Relaxed structures from a DFT study of Ga on Al's site near the interface of amorphous Al2O3 on amorphous InGaZnO4

They can include metastable forms and reference structures, such as a clean host or a free molecule. Learned potentials proposed many of the starting structures, and made any amorphous part.

A periodic cell (Al51Ga21In20O158Zn20, charge +1, net moment 1 μB), relaxed in r2SCAN:
270
Lattice="11 0 0 0 11 0 0 0 25.6374" pbc="T T T"
O 7.574 9.483 0.217
Ga 8.298 3.754 0.316
O 0.271 9.914 0.25
In 2.572 3.948 0.502
Zn 6.947 0.253 0.688
Zn 3.538 0.54 0.675
O 5.703 7.189 0.664
Ga 5.691 5.301 1.079
O 8.969 5.33 1.101
In 3.572 7.512 1.087
O 1.384 7.72 1.144
In 9.405 9.085 1.055
O 5.839 3.225 1.175
In 10.948 6.141 1.177
O 3.837 5.385 1.326
O 3.07 2.199 1.648
O 9.079 2.663 1.612
Zn 10.985 2.889 1.641
O 3.333 9.816 1.599
O 0.402 0.966 1.745
Zn 1.456 9.645 1.853
O 0.926 4.466 2.194
O 5.82 0.285 2.358
O 9.63 7.546 2.544
O 8.78 10.605 2.458
Ga 5.788 2.119 2.576
O 6.386 5.554 2.87
Zn 8.44 5.814 2.956
Ga 10.353 0.306 3.087
O 4.282 7.7 3.096
Ga 2.827 2.027 3.445
Zn 8.844 2.883 3.51
O 0.385 9.732 3.507
In 4.26 9.882 3.493
O 1.028 6.715 3.722
O 7.149 2.099 3.829
O 4.581 2.688 3.892
Zn 4.966 4.699 3.966
Ga 1.32 4.872 3.986
Ga 10.717 7.987 3.984
In 7.357 10.921 4.119
O 2.899 0.365 4.172
O 9.346 4.555 4.266
Zn 2.851 7.123 4.269
In 6.019 7.321 4.289
O 1.628 3.006 4.394
O 10.098 1.474 4.488
O 6.008 9.387 4.477
O 3.189 5.194 4.577
O 7.913 6.892 5.006
Zn 1.586 10.201 5.042
O 2.933 8.836 5.131
Ga 5.699 2.431 5.499
O 6.146 4.242 5.538
O 8.746 10.058 5.465
Zn 0.119 2.962 5.688
O 10.635 8.133 5.79
O 6.57 0.9 5.939
O 0.836 4.913 5.916
In 8.265 4.987 5.967
O 5.044 6.829 6.125
In 2.782 4.065 6.398
In 9.745 0.55 6.46
O 4.126 2.347 6.599
In 8.639 8.232 6.578
Zn 0.261 6.536 6.746
O 0.806 10.763 6.739
In 3.858 8.294 6.927
O 9.719 2.632 7.046
Zn 2.718 0.943 7.101
O 1.489 2.554 7.232
Zn 5.636 5.382 7.345
O 4.12 10.399 7.308
O 9.378 6.299 7.405
O 1.719 7.685 7.617
In 6.326 10.815 7.65
O 7.415 4.41 7.794
O 7.03 8.816 7.795
Ga 0.791 9.296 7.891
O 8.416 0.41 8.118
O 3.982 4.522 8.071
In 8.059 2.533 8.506
Ga 4.388 2.708 8.559
O 6.048 1.871 8.655
O 10.107 9.056 8.662
In 0.2 3.056 8.825
Zn 8.499 5.504 9.036
O 4.174 8.314 9.041
O 3.31 1.169 9.123
O 5.945 6.115 9.236
Ga 3.85 10.213 9.213
O 1.933 9.775 9.345
O 10.908 1.143 9.613
Zn 2.253 7.623 9.573
In 6.298 8.149 9.642
O 9.375 3.769 9.697
O 5.672 10.366 9.798
In 9.347 10.872 9.944
Zn 1.627 0.536 10.103
O 1.583 3.902 10.133
O 8.32 7.061 10.241
Ga 9.984 7.903 10.176
Ga 4.69 5.284 10.271
O 4.507 3.424 10.391
O 0.505 6.953 10.405
Zn 6.069 1.22 10.538
O 8.021 1.413 10.58
O 3.21 6.404 10.75
Ga 2.87 3.026 11.218
O 9.749 9.372 11.339
In 1.295 5.439 11.646
O 2.169 1.415 11.697
In 9.091 2.735 11.738
O 3.41 9.347 11.801
O 5.462 5.908 11.97
Zn 7.535 6.297 11.97
Ga 4.26 7.504 11.951
O 5.926 8.472 11.963
O 5.208 1.211 12.233
O 10.777 3.803 12.342
O 8.235 4.57 12.418
Zn 5.021 10.311 12.39
O 2.82 4.245 12.579
O 10.156 1.098 12.767
Ga 0.98 1.221 13.063
Ga 9.806 8.95 13.146
O 8.328 7.742 13.24
Ga 2.317 9.098 13.297
Zn 4.385 4.907 13.404
O 0.565 8.289 13.418
O 3.275 7.324 13.471
O 0.529 5.654 13.633
Ga 5.95 2.033 13.658
O 7.819 2.186 13.703
Ga 6.72 8.441 13.778
O 5.921 3.846 13.948
O 1.588 10.737 13.9
Al 7.778 4.076 14.068
O 6.282 10.199 14.053
Al 0.065 4.055 14.2
O 1.002 2.554 14.279
Al 0.648 7.022 14.672
O 9.517 9.933 14.657
In 9.323 1.053 14.791
O 9.42 3.809 14.889
O 7.482 5.599 15.029
O 3.187 9.235 15.057
O 5.743 7.611 15.211
O 5.341 1.463 15.348
O 4.153 5.697 15.32
Al 3.685 7.512 15.297
Al 2.03 10.438 15.636
O 2.011 6.786 15.713
O 10.235 7.254 15.673
Al 6.195 10.934 15.658
O 3.092 3.412 15.816
Al 5.846 5.705 15.819
O 0.698 4.295 16.018
Al 1.427 2.538 16.054
Al 2.493 5.066 16.07
Al 8.662 6.502 16.055
O 7.829 0.335 16.215
Al 9.857 8.996 16.186
O 2.27 1.022 16.276
O 0.552 9.661 16.322
O 10.55 1.89 16.44
Al 4.612 2.761 16.395
O 8.181 8.242 16.355
Al 9.764 3.549 16.703
O 5.761 4.1 16.734
O 5.547 9.758 16.782
Al 6.515 8.219 16.929
O 8.914 5.147 17.205
O 8.062 2.813 17.251
O 3.981 7.67 17.285
O 6.63 6.384 17.37
Al 7.264 4.335 17.631
O 2.779 10.196 17.652
Al 7.889 1.155 17.78
O 2.529 5.225 17.843
O 4.317 1.95 17.917
Al 4.22 9.314 17.852
O 1.548 2.598 18.037
Al 1.039 9.619 18.026
Al 2.661 1.078 18.124
Al 2.757 6.887 18.335
O 10.135 9.164 18.371
O 10.317 3.506 18.493
O 1.425 8.004 18.544
O 6.484 0.529 18.646
Al 10.903 1.796 18.645
Al 1.178 4.309 18.647
O 9.33 0.835 18.742
O 6.725 8.499 18.709
O 0.891 0.213 18.805
O 0.112 5.726 18.858
Al 9.448 5.046 19.222
Al 7.164 6.783 19.151
O 7.449 4.737 19.34
O 8.894 6.823 19.348
Ga 10.684 7.478 19.267
Al 5.126 1.52 19.471
O 4.547 9.349 19.637
Al 9.473 10.311 19.613
Al 6.38 9.964 19.799
O 3.344 0.903 19.871
O 3.448 6.743 19.956
O 1.88 4.243 20.348
O 0.459 1.914 20.433
O 5.927 6.385 20.36
O 5.991 2.8 20.46
O 8.003 10.17 20.497
Al 0.988 0.193 20.701
Al 6.146 4.62 20.802
Al 4.836 7.768 20.756
O 5.566 0.353 20.877
O 9.778 4.709 20.947
O 2.089 9.764 20.853
Al 3.769 10.496 20.945
O 10.468 10.325 21.028
Al 2.952 5.474 21.073
O 0.118 7.483 21.053
O 6.205 8.782 21.449
Al 1.298 2.994 21.482
O 4.376 4.565 21.642
Al 6.597 1.658 21.828
Al 0.065 5.772 21.839
Al 1.688 8.18 21.797
O 3.616 8.232 22.027
Al 7.595 9.614 22.133
O 1.833 6.273 22.177
O 8.266 2.338 22.253
O 7.189 4.855 22.306
Al 8.871 4.194 22.396
O 0.987 0.474 22.512
O 2.69 2.449 22.5
O 0.439 3.973 22.645
Al 10.609 10.235 22.849
O 3.867 10.935 22.76
Al 4.138 3.364 22.926
O 6.981 0.096 23.004
O 9.069 9.075 22.976
O 5.609 2.397 23.133
O 9.784 5.932 23.102
Al 2.457 0.845 23.303
O 0.78 8.873 23.284
O 5.026 6.426 23.616
Al 6.584 5.756 23.718
Al 4.146 7.895 23.654
Al 9.279 7.462 23.766
Al 5.346 10.825 23.751
Al 8.707 1.722 23.877
O 9.999 0.525 24.176
O 9.312 3.539 24.209
O 7.58 7.17 24.193
Al 0.097 3.934 24.341
O 5.358 9.118 24.253
O 4.055 3.473 24.692
O 2.825 8.042 24.778
O 2.136 0.525 24.962
Al 5.71 2.639 25.028
Al 1.042 8.4 25.023
O 6.699 4.608 25.106
O 5.193 0.807 25.237
O 7.501 1.948 25.184
O 0.992 5.147 25.226
O 10.268 7.666 25.23
Al 6.558 8.222 25.207
O 0.578 2.572 25.349
Al 0.433 0.74 25.506

A periodic cell (Al51Ga21In20O158Zn20), relaxed in HSE06:
270
Lattice="11 0 0 0 11 0 0 0 25.6374" pbc="T T T"
O 7.575 9.46 0.206
O 0.252 9.898 0.228
Ga 8.3 3.747 0.296
In 2.581 3.947 0.482
Zn 6.902 0.218 0.643
Zn 3.526 0.54 0.65
O 5.696 7.194 0.635
In 9.399 9.063 1.043
Ga 5.683 5.307 1.058
O 8.978 5.321 1.07
In 10.951 6.123 1.137
In 3.571 7.515 1.059
O 1.381 7.702 1.106
O 5.828 3.213 1.161
O 3.832 5.395 1.272
O 3.044 2.201 1.626
O 9.075 2.678 1.605
Zn 10.987 2.874 1.607
O 3.331 9.805 1.571
O 0.378 0.944 1.716
Zn 1.454 9.636 1.818
O 0.917 4.463 2.175
O 5.805 0.279 2.312
O 9.655 7.523 2.511
O 8.802 10.549 2.481
Ga 5.81 2.098 2.558
O 6.374 5.561 2.847
Zn 8.438 5.79 2.926
Ga 10.367 0.278 3.083
O 4.286 7.697 3.065
Ga 2.844 2.012 3.427
Zn 8.853 2.848 3.515
O 0.409 9.712 3.487
In 4.267 9.874 3.452
O 1.069 6.705 3.698
O 7.163 2.041 3.807
O 4.601 2.655 3.871
Ga 10.748 7.962 3.941
Zn 4.998 4.665 3.974
Ga 1.352 4.862 3.96
O 2.899 0.337 4.117
In 7.38 10.9 4.128
O 9.298 4.542 4.256
Zn 2.884 7.107 4.268
In 6.008 7.323 4.278
O 1.641 2.998 4.36
O 6.024 9.38 4.393
O 10.113 1.444 4.481
O 3.213 5.17 4.558
O 7.886 6.895 4.997
Zn 1.607 10.169 5.036
O 2.97 8.821 5.127
Ga 5.7 2.397 5.501
O 6.171 4.199 5.52
O 8.742 10.07 5.506
Zn 0.133 2.953 5.676
O 10.617 8.105 5.733
O 6.569 0.87 5.935
O 0.859 4.91 5.882
In 8.243 5.002 5.95
O 5.05 6.837 6.116
In 2.79 4.036 6.372
In 9.767 0.536 6.493
O 4.138 2.324 6.581
In 8.643 8.223 6.555
Zn 0.277 6.544 6.719
O 0.817 10.733 6.729
In 3.87 8.3 6.932
O 9.734 2.599 7.036
Zn 2.746 0.941 7.117
O 1.495 2.538 7.193
O 4.155 10.394 7.297
Zn 5.635 5.399 7.378
O 9.386 6.311 7.362
O 1.722 7.703 7.62
In 6.378 10.822 7.672
O 7.434 4.435 7.782
O 7.06 8.814 7.801
Ga 0.818 9.318 7.94
O 3.992 4.498 7.998
O 8.444 0.425 8.161
In 8.094 2.562 8.515
Ga 4.419 2.723 8.558
O 6.087 1.896 8.655
O 10.142 9.08 8.694
In 0.245 3.031 8.817
Zn 8.555 5.525 9.012
O 4.206 8.328 9.022
O 3.345 1.173 9.111
Ga 3.894 10.222 9.192
O 5.929 6.116 9.271
O 1.986 9.78 9.357
O 10.972 1.109 9.564
O 9.44 3.804 9.637
Zn 2.256 7.596 9.582
In 6.305 8.143 9.641
O 5.71 10.383 9.782
O 1.652 3.932 10.02
In 9.378 10.932 10.005
Zn 1.681 0.527 10.14
O 8.332 7.067 10.236
Ga 9.988 7.928 10.195
O 4.51 3.45 10.371
Ga 4.709 5.305 10.364
O 0.491 6.948 10.425
Zn 6.146 1.24 10.553
O 8.096 1.511 10.594
O 3.231 6.436 10.762
Ga 2.857 3.058 11.183
O 9.734 9.39 11.358
In 1.18 5.348 11.63
O 2.177 1.451 11.708
In 9.194 2.854 11.745
O 3.399 9.365 11.844
O 5.45 5.937 12.027
Zn 7.552 6.283 11.982
Ga 4.236 7.524 11.982
O 5.909 8.486 11.959
O 5.266 1.216 12.237
O 10.939 3.712 12.278
O 8.115 4.525 12.407
Zn 5.006 10.331 12.419
O 2.83 4.282 12.522
O 10.128 1.093 12.803
Ga 0.95 1.297 13.055
O 8.312 7.758 13.244
Ga 9.796 8.962 13.171
Ga 2.294 9.114 13.324
Zn 4.354 4.908 13.433
O 0.549 8.297 13.448
O 3.269 7.361 13.512
Ga 5.943 2.041 13.693
O 0.581 5.64 13.675
O 7.793 2.19 13.792
Ga 6.696 8.437 13.775
O 1.569 10.774 13.884
O 5.873 3.843 14.021
Al 0.057 4.018 14.066
Al 7.755 4.062 14.069
O 6.259 10.188 14.075
O 1.008 2.553 14.345
Al 0.649 7.012 14.687
O 9.498 9.937 14.681
In 9.309 1.061 14.803
O 9.444 3.834 14.857
O 7.472 5.582 15.048
O 3.143 9.251 15.094
O 5.738 7.604 15.217
O 4.128 5.705 15.347
Al 3.659 7.52 15.323
O 5.312 1.448 15.369
Al 1.981 10.47 15.612
O 10.223 7.261 15.672
Al 6.187 10.934 15.672
O 3.078 3.419 15.846
Al 5.828 5.682 15.819
O 1.992 6.795 15.762
Al 8.655 6.5 16.048
Al 1.412 2.543 16.088
O 0.676 4.282 16.124
Al 2.461 5.066 16.095
O 7.815 0.336 16.228
Al 9.844 8.993 16.192
O 2.256 1.019 16.304
O 0.534 9.674 16.332
Al 4.6 2.764 16.405
O 8.172 8.23 16.372
O 10.535 1.886 16.467
Al 9.822 3.588 16.671
O 5.748 4.095 16.763
O 5.543 9.752 16.792
Al 6.498 8.203 16.925
O 8.075 2.827 17.24
O 8.922 5.158 17.206
O 3.972 7.68 17.294
O 6.617 6.374 17.371
Al 7.274 4.339 17.614
O 2.772 10.207 17.702
Al 7.885 1.177 17.773
O 4.306 1.948 17.928
O 2.528 5.229 17.866
Al 4.21 9.322 17.85
Al 1.038 9.624 18.027
Al 2.655 1.076 18.134
O 1.543 2.583 18.064
Al 2.74 6.896 18.327
O 10.124 9.16 18.373
O 10.316 3.516 18.498
O 6.482 0.54 18.649
Al 10.887 1.8 18.626
Al 1.151 4.311 18.616
O 1.411 8.01 18.554
O 9.313 0.846 18.748
O 6.699 8.483 18.71
O 0.858 0.204 18.817
O 0.103 5.734 18.872
Al 7.153 6.77 19.14
Al 9.441 5.048 19.208
O 7.438 4.736 19.33
O 8.88 6.819 19.349
Ga 10.665 7.483 19.265
Al 5.119 1.517 19.469
O 4.543 9.356 19.638
Al 9.474 10.321 19.599
Al 6.373 9.964 19.785
O 3.339 0.905 19.882
O 3.446 6.751 19.946
O 1.866 4.247 20.334
O 0.445 1.908 20.433
O 5.923 6.382 20.362
O 5.98 2.801 20.458
O 8 10.156 20.475
Al 0.969 0.192 20.695
Al 4.835 7.771 20.738
Al 6.142 4.619 20.789
O 5.567 0.354 20.875
O 9.763 4.709 20.937
O 2.075 9.765 20.853
Al 3.754 10.49 20.932
Al 2.944 5.473 21.047
O 10.451 10.325 21.026
O 0.103 7.484 21.051
O 6.197 8.787 21.442
Al 1.291 2.998 21.457
O 4.362 4.562 21.634
Al 6.593 1.663 21.81
Al 0.058 5.767 21.812
Al 1.678 8.174 21.779
O 3.61 8.233 22.01
Al 7.593 9.616 22.109
O 8.255 2.34 22.239
O 1.825 6.272 22.151
O 7.179 4.848 22.3
Al 8.866 4.196 22.384
O 0.971 0.463 22.507
O 2.674 2.445 22.492
O 0.431 3.969 22.623
O 3.854 10.935 22.742
Al 10.599 10.224 22.836
Al 4.13 3.352 22.905
O 6.99 0.099 22.987
O 9.057 9.067 22.959
O 5.598 2.383 23.119
O 9.78 5.925 23.084
Al 2.442 0.838 23.285
O 0.768 8.864 23.27
O 5.033 6.445 23.607
Al 4.146 7.908 23.633
Al 6.578 5.754 23.706
Al 9.279 7.455 23.742
Al 5.344 10.834 23.708
Al 8.691 1.714 23.855
O 9.979 0.514 24.156
O 9.304 3.533 24.19
O 7.581 7.161 24.173
O 5.361 9.13 24.228
Al 0.092 3.91 24.315
O 4.053 3.465 24.67
O 2.826 8.046 24.757
O 2.12 0.514 24.942
Al 5.705 2.634 25.012
Al 1.036 8.393 25.002
O 6.692 4.611 25.1
O 5.183 0.801 25.204
O 7.493 1.948 25.165
O 0.994 5.107 25.21
O 10.264 7.655 25.208
Al 6.553 8.214 25.173
O 0.553 2.546 25.318
Al 0.415 0.724 25.479

A periodic cell (Al51Ga21In20O158Zn20, charge -1, net moment 1 μB), relaxed in HSE06:
270
Lattice="11 0 0 0 11 0 0 0 25.6374" pbc="T T T"
O 7.578 9.462 0.192
O 0.263 9.898 0.207
Ga 8.297 3.753 0.291
In 2.573 3.947 0.478
O 5.689 7.186 0.615
Zn 6.923 0.226 0.658
Zn 3.537 0.544 0.661
In 9.404 9.068 1.036
O 5.819 3.214 1.148
Ga 5.678 5.301 1.055
O 8.969 5.329 1.059
In 10.946 6.124 1.146
In 3.566 7.515 1.062
O 1.379 7.703 1.099
O 3.826 5.395 1.256
O 3.042 2.207 1.623
O 9.076 2.682 1.59
Zn 10.987 2.873 1.608
O 3.33 9.803 1.562
O 0.375 0.942 1.701
Zn 1.452 9.64 1.814
O 0.921 4.463 2.163
O 5.795 0.288 2.299
O 8.79 10.569 2.444
O 9.654 7.529 2.501
Ga 5.801 2.108 2.554
O 6.369 5.554 2.832
Zn 8.43 5.802 2.926
Ga 10.357 0.281 3.07
O 4.276 7.695 3.06
Ga 2.834 2.022 3.427
Zn 8.854 2.854 3.507
O 0.399 9.716 3.475
In 4.255 9.874 3.454
O 1.063 6.709 3.679
O 7.16 2.052 3.79
O 4.591 2.663 3.866
Ga 10.742 7.965 3.939
Zn 4.993 4.674 3.975
Ga 1.344 4.867 3.957
O 2.885 0.342 4.104
In 7.369 10.91 4.114
O 9.312 4.55 4.238
O 1.624 3.004 4.349
Zn 2.875 7.111 4.273
In 6.003 7.325 4.275
O 6.02 9.382 4.375
O 10.108 1.455 4.458
O 3.206 5.176 4.555
O 7.891 6.891 4.97
Zn 1.595 10.177 5.034
O 2.963 8.831 5.12
Ga 5.685 2.408 5.499
O 6.169 4.205 5.512
O 8.742 10.073 5.47
Zn 0.126 2.971 5.673
O 10.621 8.116 5.731
O 6.543 0.871 5.914
O 0.856 4.928 5.878
In 8.254 4.998 5.941
O 5.045 6.846 6.114
In 2.783 4.066 6.388
In 9.763 0.545 6.464
In 8.63 8.229 6.53
O 4.123 2.343 6.582
Zn 0.272 6.556 6.729
O 0.82 10.75 6.732
In 3.863 8.31 6.933
O 9.721 2.617 7.017
Zn 2.725 0.955 7.116
O 1.486 2.559 7.192
O 4.142 10.41 7.302
Zn 5.64 5.412 7.37
O 9.38 6.323 7.356
O 1.721 7.714 7.625
In 6.362 10.832 7.661
O 7.423 4.447 7.774
O 7.051 8.829 7.788
Ga 0.816 9.331 7.94
O 3.998 4.516 8.014
O 8.433 0.435 8.131
In 8.084 2.567 8.486
O 6.077 1.896 8.644
Ga 4.413 2.732 8.552
O 10.142 9.092 8.71
In 0.239 3.048 8.815
Zn 8.543 5.538 8.999
O 4.197 8.341 9.03
O 3.325 1.197 9.121
Ga 3.88 10.24 9.194
O 5.938 6.131 9.271
O 1.977 9.8 9.368
O 10.944 1.149 9.623
O 9.419 3.807 9.625
Zn 2.265 7.62 9.584
In 6.309 8.162 9.632
O 5.687 10.397 9.803
O 1.677 3.933 10.008
In 9.362 10.909 9.966
Zn 1.658 0.544 10.153
O 8.343 7.064 10.249
Ga 9.995 7.931 10.205
Ga 4.715 5.309 10.348
O 4.531 3.45 10.374
O 0.511 6.968 10.443
Zn 6.136 1.253 10.548
O 8.085 1.49 10.592
O 3.234 6.438 10.767
Ga 2.873 3.048 11.169
O 9.752 9.394 11.374
In 1.237 5.369 11.609
O 2.183 1.456 11.732
In 9.193 2.85 11.686
O 3.395 9.363 11.863
O 5.457 5.937 12.023
Zn 7.555 6.267 11.97
Ga 4.241 7.526 11.988
O 5.906 8.491 11.982
O 10.936 3.741 12.189
O 5.275 1.221 12.251
O 8.135 4.512 12.419
Zn 5.022 10.332 12.396
O 2.845 4.272 12.515
O 10.148 1.16 12.851
Ga 0.974 1.323 13.096
Ga 9.799 8.937 13.17
O 8.314 7.737 13.256
Ga 2.293 9.117 13.335
Zn 4.366 4.907 13.422
O 3.274 7.35 13.52
O 0.559 8.281 13.466
Ga 5.949 2.041 13.707
O 0.617 5.609 13.7
Ga 6.7 8.434 13.775
O 7.795 2.195 13.851
Al 0.003 4.006 13.933
O 1.56 10.782 13.908
O 5.877 3.845 14.025
Al 7.766 4.056 14.079
O 6.276 10.188 14.082
O 1.016 2.637 14.359
Al 0.664 6.991 14.697
O 9.502 9.919 14.677
In 9.31 1.042 14.816
O 9.483 3.885 14.863
O 7.474 5.571 15.057
O 3.135 9.243 15.102
O 5.742 7.601 15.223
Al 3.667 7.515 15.325
O 5.316 1.442 15.383
O 4.137 5.699 15.354
Al 1.979 10.462 15.633
O 10.231 7.243 15.673
Al 6.197 10.928 15.677
Al 5.833 5.671 15.825
O 2.002 6.781 15.778
O 3.078 3.413 15.867
Al 8.663 6.482 16.049
Al 1.399 2.548 16.116
Al 2.498 5.066 16.128
O 7.827 0.308 16.245
Al 9.845 8.977 16.184
O 2.247 1.021 16.307
O 0.527 9.668 16.346
O 10.534 1.885 16.44
Al 4.599 2.752 16.418
O 0.711 4.276 16.39
O 8.18 8.211 16.379
Al 9.839 3.583 16.685
O 5.748 4.084 16.771
O 5.547 9.75 16.795
Al 6.499 8.194 16.925
O 8.073 2.809 17.227
O 8.915 5.144 17.214
O 3.984 7.686 17.296
O 6.611 6.367 17.377
Al 7.277 4.318 17.617
O 2.766 10.201 17.698
Al 7.893 1.165 17.78
O 4.304 1.932 17.937
O 2.599 5.237 17.895
Al 4.214 9.326 17.852
Al 1.031 9.612 18.042
Al 2.652 1.064 18.147
O 1.539 2.542 18.107
Al 2.761 6.904 18.339
O 10.125 9.143 18.388
O 10.283 3.485 18.525
Al 1.128 4.322 18.488
O 1.417 8 18.556
O 6.487 0.532 18.652
Al 10.892 1.796 18.687
O 6.707 8.479 18.71
O 0.852 0.184 18.843
O 9.32 0.834 18.758
O 0.084 5.729 18.833
Al 7.151 6.762 19.139
Al 9.439 5.031 19.216
O 7.433 4.718 19.332
Ga 10.663 7.465 19.262
O 8.873 6.804 19.366
Al 5.119 1.5 19.476
O 4.549 9.349 19.637
Al 9.48 10.309 19.61
Al 6.378 9.954 19.788
O 3.343 0.883 19.89
O 3.452 6.766 19.961
O 1.833 4.264 20.295
O 5.924 6.372 20.359
O 0.435 1.885 20.473
O 5.979 2.787 20.456
O 8.003 10.151 20.481
Al 0.97 0.171 20.719
Al 6.137 4.607 20.783
Al 4.841 7.762 20.75
O 5.572 0.341 20.879
O 9.767 4.698 20.942
O 2.073 9.746 20.851
Al 3.755 10.465 20.946
Al 2.933 5.459 21.018
O 0.111 7.463 21.044
O 10.449 10.31 21.043
Al 1.296 3.019 21.431
O 6.207 8.776 21.442
O 4.353 4.547 21.609
Al 6.592 1.653 21.813
Al 0.07 5.752 21.815
Al 1.682 8.159 21.779
O 3.62 8.257 22.013
O 1.841 6.269 22.147
Al 7.594 9.611 22.115
O 8.253 2.334 22.235
O 7.175 4.843 22.293
Al 8.859 4.192 22.382
O 0.983 0.426 22.527
O 2.671 2.441 22.469
O 0.454 3.98 22.621
O 3.859 10.938 22.747
Al 4.125 3.348 22.894
Al 10.6 10.209 22.851
O 6.988 0.093 22.989
O 9.056 9.059 22.966
O 5.595 2.384 23.112
O 9.784 5.92 23.082
Al 2.448 0.845 23.288
O 0.764 8.836 23.266
O 5.029 6.439 23.57
Al 4.148 7.903 23.633
Al 6.573 5.751 23.699
Al 9.28 7.447 23.745
Al 5.345 10.83 23.717
Al 8.694 1.716 23.854
O 9.978 0.513 24.153
O 9.307 3.533 24.175
O 7.578 7.156 24.166
O 5.363 9.123 24.226
Al 0.093 3.918 24.309
O 4.043 3.462 24.657
O 2.827 8.039 24.752
O 2.133 0.532 24.946
Al 5.702 2.635 25.006
Al 1.036 8.382 25.001
O 6.687 4.606 25.086
O 5.187 0.803 25.202
O 7.494 1.952 25.157
O 0.987 5.117 25.205
O 10.261 7.652 25.207
Al 6.558 8.214 25.173
O 0.552 2.552 25.308
Al 0.423 0.727 25.474
